Relaxed structures: amorphous Hf38La27Si22Ta13 oxide

A learned potential made each cell by melting and quenching, and DFT then relaxed it at 0 K.

A cell of the glass, with its volume free (Hf13La9O66Si7Ta5), relaxed in r2SCAN+rVV10:
100
Lattice="11.1686 0 0 0 11.1686 0 0 0 11.1686" pbc="T T T"
O 6.516 7.495 0.181
O 6.254 2.396 0.313
O 3.67 7.413 0.378
Hf 8.81 9.937 0.468
Hf 1.16 3.37 0.551
O 10.647 4.555 0.781
Ta 10.435 6.415 0.997
O 4.035 3.43 1.241
O 1.006 7.168 1.234
O 9.44 8.119 1.194
O 4.309 0.511 1.279
La 5.175 9.348 1.346
Hf 3.52 5.612 1.455
O 9.683 0.141 1.579
Ta 5.961 3.544 1.79
O 7.785 4.051 1.79
O 1.868 1.998 1.925
O 3.031 9.614 2.048
O 1.829 4.659 2.219
O 7.634 9.419 2.179
O 5.324 5.275 2.476
O 0.92 10.879 2.706
Hf 2.904 0.293 2.774
O 9.896 6.409 2.878
Si 10.518 10.863 2.887
O 3.376 6.754 3.138
Ta 8.607 8.034 3.147
La 1.612 8.379 3.211
O 6.073 2.616 3.446
O 10.793 3.137 3.427
O 10.253 9.334 3.392
O 7.353 6.648 3.5
O 5.304 8.566 3.548
O 4.916 0.149 3.624
Hf 1.758 3.306 3.608
La 8.497 4.501 4.078
Hf 5.27 6.692 4.138
O 9.996 0.611 4.182
O 3.503 2.185 4.166
Si 5.068 1.618 4.284
Si 10.63 2.055 4.645
O 2.663 10.399 4.681
O 1.016 1.785 5.044
O 8.66 8.364 5.011
O 1.694 4.324 5.31
La 5.457 9.86 5.543
O 6.433 5.074 5.626
O 4.005 5.855 5.618
O 1.189 8.46 5.618
O 5.776 1.258 5.685
O 9.639 2.718 5.723
O 5.898 7.676 5.919
O 9.276 5.264 6.064
Si 2.042 9.816 6.063
La 9.981 9.988 6.223
O 4.484 3.387 6.442
Si 5.036 4.928 6.49
Hf 2.208 2.705 6.601
La 1.939 6.347 6.751
La 7.819 6.998 6.817
O 3.363 9.313 6.911
O 7.633 9.892 7.028
O 1.014 10.691 6.967
Ta 10.213 4.019 7.303
O 3.238 1.177 7.401
Hf 5.208 1.821 7.599
O 0.429 2.585 7.616
O 2.464 4.265 7.796
O 0.117 5.42 7.776
O 10.188 8.377 7.894
O 5.042 5.391 8.06
O 5.494 11 8.124
O 9.497 0.21 8.22
O 7.192 1.763 8.187
Ta 7.635 11.154 8.476
O 9.061 3.911 8.703
Hf 3.693 10.107 8.794
O 3.084 6.616 9.004
O 7.064 6.587 9.076
La 0.67 0.677 9.245
O 4.757 2.823 9.285
Hf 3.438 4.433 9.458
Si 10.224 8.495 9.482
O 1.972 9.145 9.49
Hf 5.104 6.901 9.729
O 4.896 8.902 9.715
O 3.16 0.355 10.032
O 8.62 8.372 9.974
O 11.006 7.245 10.213
O 2.414 2.767 10.287
O 10.499 9.888 10.315
O 7.546 10.844 10.387
Si 7.775 7.039 10.462
Hf 1.954 7.449 10.474
O 10.913 2.222 10.784
O 4.827 5.259 10.835
La 8.796 3.274 10.873
O 2.107 5.194 10.923
Hf 4.163 1.838 11.019
O 8.766 5.92 11.052

A cell of the glass, with its volume free (Hf13La10O67Si8Ta4), relaxed in r2SCAN+rVV10:
102
Lattice="11.2082 0 0 0 11.2082 0 0 0 11.2082" pbc="T T T"
O 8.416 8.905 0.032
O 2.102 4.378 0.129
O 3.407 6.552 0.133
O 11.193 8.703 0.167
Si 7.746 10.418 0.171
O 7.81 2.701 0.287
Si 3.622 4.946 0.434
O 8.03 6.478 0.471
Hf 8.727 4.47 0.775
O 10.747 5.325 0.755
O 3.124 9.619 0.875
La 0.803 10.77 1.043
Hf 0.597 3.579 1.25
La 5.772 2.687 1.314
O 7.023 10.743 1.559
O 6.845 4.69 1.748
Hf 3.491 7.897 1.691
O 9.827 2.949 1.836
O 4.157 0.905 1.852
O 5.451 7.375 1.88
La 10.249 7.466 1.933
O 3.979 4.574 1.979
O 1.951 2.395 2.172
O 1.686 7.032 2.217
Ta 7.005 6.507 2.416
O 8.925 5.484 2.804
O 8.093 8.03 2.759
Si 2.96 1.312 2.907
O 10.353 0.568 2.992
Si 9.462 1.92 3.032
O 0.362 9.219 2.986
O 0.451 4.336 3.21
O 1.96 0.077 3.258
O 7.88 1.59 3.254
O 3.307 8.394 3.624
La 7.605 10.18 3.615
La 2.57 4.321 3.988
Ta 1.478 7.808 4.088
O 3.513 2.139 4.208
O 6.383 6.233 4.248
O 10.992 6.815 4.258
O 9.613 2.797 4.449
Hf 10.142 5.018 4.428
O 5.674 9.258 4.453
Hf 0.35 10.735 4.474
O 6.504 3.8 4.944
O 9.643 9.83 5.032
O 2.433 6.476 5.096
O 6.269 0.838 5.214
Hf 7.639 2.248 5.304
La 4.599 7.361 5.404
O 1.299 9.181 5.435
Si 6.906 5.266 5.501
O 0.554 1.167 5.606
O 8.477 5.606 5.684
Hf 5.33 10.478 5.943
O 3.441 10.901 5.959
O 10.902 4.279 6.16
O 8.946 0.833 6.324
O 2.488 4.011 6.419
Hf 10.461 2.372 6.532
La 3.403 1.852 6.661
O 5.902 5.638 6.732
O 7.19 9.609 6.666
Ta 9.038 10.244 6.827
O 8.551 3.189 6.86
O 4.76 8.805 7.177
O 10.753 9.946 7.522
La 2.304 9.53 7.713
O 5.608 0.288 7.924
O 2.037 0.557 8.038
Si 2.176 4.533 7.952
O 5.424 2.88 8.096
La 9.356 5.141 8.104
O 0.8 5.245 8.433
O 3.455 5.444 8.424
O 10.697 2.004 8.518
O 2.174 3.043 8.747
Hf 5.448 4.796 8.725
Hf 6.147 9.43 8.654
O 8.513 9.79 8.713
Si 6.042 1.553 8.892
O 0.846 8.204 8.911
O 7.644 1.59 9.002
O 7.273 5.144 9.155
Ta 1.254 1.468 9.49
O 9.41 7.253 9.533
Hf 10.433 9.269 9.512
O 4.181 9.795 9.484
O 6.667 7.738 9.582
O 0.288 10.955 9.885
Hf 9.205 1.961 10.155
O 9.529 3.964 10.151
O 5.266 1.505 10.344
La 1.106 6.504 10.379
Si 8.041 7.506 10.397
O 6.429 10.437 10.411
O 4.804 4.359 10.682
O 2.553 0.785 10.753
Hf 4.28 10.986 11.049
O 9.053 0.142 11.123
O 0.146 2.061 11.108

A cell of the glass, with its volume free (Hf13La9O66Si7Ta5), relaxed in r2SCAN+rVV10:
100
Lattice="11.2207 0 0 0 11.2207 0 0 0 11.2207" pbc="T T T"
O 9.23 5.293 0.282
O 1.067 1.954 0.368
Hf 7.741 1.286 0.507
La 5.228 4.549 0.987
O 8.649 10.682 1.042
Si 4.496 0.583 1.291
O 9.19 2.562 1.33
O 5.939 1.29 1.351
O 1.394 8.858 1.546
O 0.503 4.153 1.571
O 10.163 7.501 1.635
O 4.464 7.111 1.669
O 4.386 10.242 1.74
Hf 5.837 8.712 1.838
Hf 10.447 9.5 1.842
Ta 8.527 6.084 1.874
Hf 10.958 2.287 2.001
O 7.166 4.859 2.035
O 3.459 1.425 2.23
O 7.394 7.532 2.265
O 10.944 0.293 2.353
La 0.612 6.19 2.64
O 6.705 10.106 3.071
Si 4.139 6.758 3.242
O 9.53 5.642 3.389
O 9.185 9.132 3.427
O 4.624 5.253 3.452
La 2.688 9.573 3.496
O 2.572 6.998 3.699
Si 3.824 1.725 3.811
O 0.413 9.775 3.822
O 4.882 8.105 3.873
O 10.9 2.198 4.045
Si 8 10.108 3.991
O 5.225 2.422 4.051
O 8.836 0.248 4.342
O 2.683 2.759 4.325
Ta 10.831 0.171 4.469
O 3.729 0.262 4.548
O 0.917 4.738 4.624
La 9.142 7.186 5.113
O 0.299 7.381 5.145
O 1.221 0.714 5.414
O 7.627 9.309 5.446
Hf 1.033 2.879 5.48
La 4.865 4.084 5.521
Hf 1.823 6.072 5.851
O 7.07 3.947 6.025
O 2.351 9.439 6.022
O 3.787 6.329 6.054
O 10.467 10.369 6.159
La 5.325 8.213 6.273
O 9.643 5.375 6.547
Hf 3.153 0.044 6.55
Hf 0.522 8.772 6.658
O 3.231 2.139 6.887
O 10.95 2.24 7.023
O 1.831 4.231 6.968
O 4.867 10.368 6.966
O 8.446 0.742 7.204
O 7.09 6.516 7.208
O 9.7 8.181 7.199
Hf 8.585 9.936 7.177
Ta 8.095 4.783 7.273
O 1.266 6.968 7.566
Si 2.904 3.37 7.909
O 4.134 4.33 8.198
Ta 9.779 1.486 8.254
O 8.796 3.234 8.315
O 5.018 7.863 8.545
O 7.239 9.212 8.482
O 2.919 11.216 8.548
O 0.466 9.17 8.622
O 9.527 10.562 8.979
O 0.235 0.614 9.192
O 8.07 5.324 9.223
O 2.179 2.804 9.28
La 10.567 6.869 9.345
Hf 6.815 7.095 9.299
La 3.411 6.486 9.439
La 5.01 10.179 9.401
Si 11.111 10.257 9.667
O 10.922 4.436 9.855
Hf 2.107 0.896 10.102
O 7.078 0.166 10.21
O 9.362 1.883 10.186
O 8.547 7.706 10.152
Ta 8.848 3.819 10.321
O 5.618 5.995 10.425
Hf 8.228 9.699 10.491
O 1.244 7.335 10.65
O 3.414 8.703 10.656
O 1.357 10.259 10.674
O 7.179 3.231 10.924
Hf 1.257 3.874 10.945
O 10.354 9.467 10.932
O 3.909 0.686 10.992
O 6.397 8.86 11.112
O 2.926 4.858 11.171
Si 1.904 8.736 11.198

A cell of the glass, with its volume free (Hf13La10O67Si8Ta4), relaxed in r2SCAN+rVV10:
102
Lattice="11.0782 0 0 0 11.0782 0 0 0 11.0782" pbc="T T T"
O 10.617 5.503 0.063
O 7.574 3.998 0.195
O 1.832 7.424 0.161
O 10.992 2.12 0.406
Hf 5.466 10.723 0.437
O 2.329 4.726 0.629
Si 9.906 9.563 0.556
Si 6.191 7.35 0.67
Ta 3.384 3.173 0.93
Hf 2.237 9.4 0.873
O 4.455 1.325 1.016
O 1.627 0.216 1.053
O 4.809 6.567 1.107
Hf 0.153 7.03 1.148
O 6.172 8.846 1.236
Hf 6.139 4.581 1.449
O 7.333 6.401 1.355
O 0.149 9.173 1.434
O 8.763 10.117 1.495
O 3.989 9.981 2.106
O 8.85 1.652 2.447
O 6.115 0.03 2.47
O 4.315 4.171 2.456
O 2.246 8.302 2.538
O 2.611 2.208 2.578
La 0.268 1.385 2.732
O 6.744 3.263 2.73
O 0.863 6.208 2.853
Hf 4.006 0.758 3.002
La 3.172 6.01 2.988
O 9.791 7.191 3.066
Hf 8.066 10.925 3.152
Hf 5.441 8.907 3.305
O 10.212 3.53 3.724
O 5.776 6.952 3.682
O 7.404 9.047 3.813
Hf 8.224 3.076 3.96
Si 2.216 9.046 3.975
O 2.294 10.685 4.022
Si 11.037 6.902 4.172
Hf 7.959 7.054 4.153
O 9.821 10.918 4.246
O 7.868 5.066 4.347
O 4.686 1.809 4.642
O 3.529 8.262 4.609
O 7.366 1.172 4.655
O 0.906 8.269 4.661
O 5.086 10.308 4.733
O 0.553 1.801 5.204
O 0.56 5.696 5.18
O 9.721 7.211 5.44
Si 6.069 1.737 5.486
Hf 10.967 3.793 5.538
O 3.267 5.319 5.741
La 5.73 5.255 5.926
Hf 10.134 0.532 6.048
O 6.784 3.123 5.958
O 7.168 7.125 6.029
O 9.341 2.578 6.193
Si 5.114 10.305 6.323
La 2.416 1.257 6.511
La 2.381 7.352 6.64
O 5.754 0.718 6.756
O 1.455 3.551 6.844
O 9.784 4.921 6.873
Si 9.946 6.549 6.942
O 0.468 10.573 6.908
Si 2.896 4.309 7.013
O 3.624 10.158 6.953
O 4.006 3.176 7.068
O 6.148 9.408 7.131
O 8.794 10.892 7.346
O 0.216 7.183 7.585
Ta 8.332 3.465 7.731
O 5.033 6.716 7.703
Hf 6.803 7.659 7.935
O 7.21 4.923 7.991
O 8.867 7.1 8.051
O 2.561 5.24 8.327
La 10.202 9.279 8.515
O 7.629 1.949 8.565
O 2.948 8.216 8.629
Hf 7.064 10.988 8.561
O 2.545 0.693 8.779
O 0.112 1.723 8.883
O 7.765 9.19 9.039
Ta 3.322 10.033 9.004
O 9.431 3.802 9.231
O 5.102 10.791 9.268
La 0.735 4.019 9.802
La 3.773 6.385 9.979
O 1.512 9.951 9.953
O 6.288 7.154 10.123
Ta 1.011 0.865 10.269
La 8.531 5.836 10.267
O 10.233 10.734 10.516
O 7.129 0.291 10.616
O 2.291 2.373 10.587
O 3.933 9.382 10.783
O 9.706 8.089 10.924
La 8.683 2.005 11.047
O 4.855 3.949 11.048

A cell of the glass, with its volume free (Hf13La8O64Si8Ta4), relaxed in r2SCAN+rVV10:
97
Lattice="11.2894 0 0 0 11.2894 0 0 0 11.2894" pbc="T T T"
O 0.456 9.86 0.05
La 0.235 0.996 0.124
O 6.975 7.779 0.331
O 3.913 9.89 0.421
O 8.542 10.298 0.42
O 6.058 0.946 0.762
O 3.663 1.622 0.983
O 0.143 5.925 1.177
O 8.691 1.631 1.304
O 2.353 3.772 1.735
O 10.92 2.918 1.761
O 4.782 7.932 1.91
O 9.022 8.127 1.96
La 0.3 8.164 1.953
Si 3.859 9.296 1.957
Si 8.693 9.726 1.978
O 8.546 4.139 2.07
Si 9.368 2.747 2.215
O 6.347 5.575 2.165
Hf 6.942 7.522 2.375
Hf 5.037 1.034 2.496
Hf 0.514 4.63 2.616
O 2.444 8.847 2.557
O 7.227 9.757 2.642
O 9.911 10.345 2.909
O 4.498 10.471 2.935
Si 7.473 4.841 3.08
Si 2.949 3.477 3.22
O 3.877 2.227 3.623
O 3.839 4.745 3.649
O 9.39 2.175 3.736
O 1.232 6.377 3.689
O 8.032 6.204 3.831
O 6.306 1.077 4.025
O 10.483 4.508 4.019
O 1.544 3.363 4.072
O 7.022 3.709 4.161
O 6.053 7.923 4.179
La 3.917 6.907 4.324
O 11.094 8.397 4.443
Ta 9.803 9.95 4.905
La 6.298 10.117 4.897
Si 0.75 7.192 5.029
Hf 7.833 1.994 5.071
Hf 10.954 2.899 5.082
O 8.507 0.008 5.188
O 0.206 0.882 5.185
O 8.569 8.665 5.265
La 4.877 3.661 5.614
O 2.091 7.969 5.592
O 5.599 5.813 5.713
Hf 7.263 6.84 5.707
O 2.995 5.204 6.205
O 9.367 2.49 6.291
O 0.28 6.376 6.333
O 4.185 9.507 6.282
O 10.823 10.165 6.572
Si 0.457 0.247 6.651
O 6.692 2.487 6.676
O 0.227 3.774 6.792
O 6.471 8.36 6.862
O 2.03 11.063 6.88
O 4.164 1.88 7.046
O 8.406 6.016 7.04
Hf 2.376 9.073 7.221
O 6.323 10.983 7.254
Ta 1.66 4.854 7.39
O 0.436 1.287 7.9
Ta 5.296 9.414 7.871
Hf 5.841 1.431 8.149
La 9.995 7.143 8.075
Hf 2.643 1.354 8.255
O 2.38 3.398 8.406
La 9.675 2.987 8.496
O 3.675 8.318 8.474
O 1.02 9.063 8.742
O 1.567 6.106 8.779
O 4.175 11.061 8.768
O 8.621 8.779 9.12
O 10.329 5.074 9.341
O 7.375 2.149 9.366
O 5.875 8.435 9.464
O 4.497 2.151 9.697
O 6.535 10.879 10.013
O 9.759 1.246 10.135
O 2.277 1.042 10.235
O 10.843 7.544 10.317
Si 0.777 8.644 10.291
Ta 7.413 9.117 10.395
Hf 0.553 5.604 10.497
O 1.026 3.605 10.728
La 4.19 7.206 10.716
Hf 4.399 0.359 10.793
O 3.614 5.033 10.763
Hf 7.862 0.99 10.916
Hf 2.984 3.225 10.968
O 1.897 7.657 11.023

A cell of the glass, with its volume free (Hf13La9O66Si7Ta5), relaxed in r2SCAN+rVV10:
100
Lattice="11.0877 0 0 0 11.0877 0 0 0 11.0877" pbc="T T T"
O 1.238 7.844 0.18
O 6.974 2.846 0.328
O 9.332 4.394 0.286
O 8.109 10.844 0.374
O 9.979 1.976 0.496
La 5.9 9.575 0.474
O 4.489 4.157 0.725
Hf 8.328 6.324 0.74
Hf 10.628 8.73 0.707
O 3.521 9.527 0.763
Ta 5.116 2.371 0.979
O 3.83 6.687 1.209
O 0.959 4.356 1.294
O 7.259 7.795 1.557
Ta 2.615 8.03 1.594
O 5.417 0.574 1.725
Hf 8.557 3.013 1.683
O 9.937 7.118 1.747
O 0.982 9.521 2.02
Si 8.313 10.851 1.989
O 9.601 9.863 2.278
O 3.769 2.43 2.408
O 7.791 5.045 2.361
La 3.048 0.153 2.649
O 8.372 1.218 2.616
La 3.292 4.714 2.686
O 6.423 3.037 2.815
O 7.169 10.089 2.862
O 0.713 0.982 3.044
O 1.735 6.827 2.967
O 9.863 3.343 3.203
La 10.836 5.524 3.253
O 3.237 8.764 3.317
Si 6.793 4.452 3.55
Hf 7.791 8.206 3.588
Ta 0.023 10.343 3.62
O 5.496 5.252 4.065
La 6.254 1.012 4.239
O 1.245 3.754 4.269
O 8.98 6.685 4.28
O 6.104 7.887 4.343
Hf 10.779 2.098 4.472
O 10.997 8.587 4.492
O 1.716 10.207 4.583
O 4.225 0.295 4.673
O 9.935 0.264 4.671
Ta 1.956 8.119 4.74
O 7.734 3.981 4.819
O 3.389 6.89 5.28
O 0.726 6.576 5.393
O 8.578 8.892 5.418
O 1.43 1.69 5.693
Si 1.94 3.231 5.658
O 3.517 3.475 5.663
Hf 5.366 6.709 5.756
Hf 9.947 7.383 5.898
O 7.313 0.07 6.123
Si 8.125 4.742 6.207
O 9.826 2.42 6.297
O 9.684 5.25 6.259
O 7.052 5.868 6.447
O 6.209 2.309 6.492
La 2.948 11.072 6.522
O 2.008 8.695 6.596
O 1.164 3.965 6.9
O 5.905 8.299 7.078
Hf 8.117 1.595 7.197
Hf 7.829 9.573 7.214
Hf 4.828 3.453 7.313
O 4.507 5.464 7.316
La 2.151 6.127 7.329
O 8.141 3.718 7.525
O 8.786 7.788 7.736
Hf 10.454 3.916 7.836
O 9.091 10.961 8.048
O 0.008 7.185 8.122
O 3.995 9.724 8.247
O 3.397 2.452 8.289
Si 5.373 8.963 8.494
O 6.611 9.985 8.843
O 9.224 5.371 8.89
Si 9.658 6.948 8.859
O 2.163 0.323 8.993
O 5.77 3.842 9.049
O 10.287 2.401 9.119
O 7.799 1.781 9.191
O 2.887 7.055 9.185
La 1.858 9.064 9.242
O 0.541 4.596 9.445
Si 2.841 1.641 9.61
Hf 7.628 3.893 9.653
O 5.386 8.046 9.834
Hf 9.414 0.666 9.991
La 4.648 5.832 10.088
O 9.41 7.534 10.367
O 10.654 10.164 10.376
O 7.02 5.646 10.502
O 4.144 1.512 10.632
O 1.728 2.373 10.558
Ta 0.216 3.487 10.923
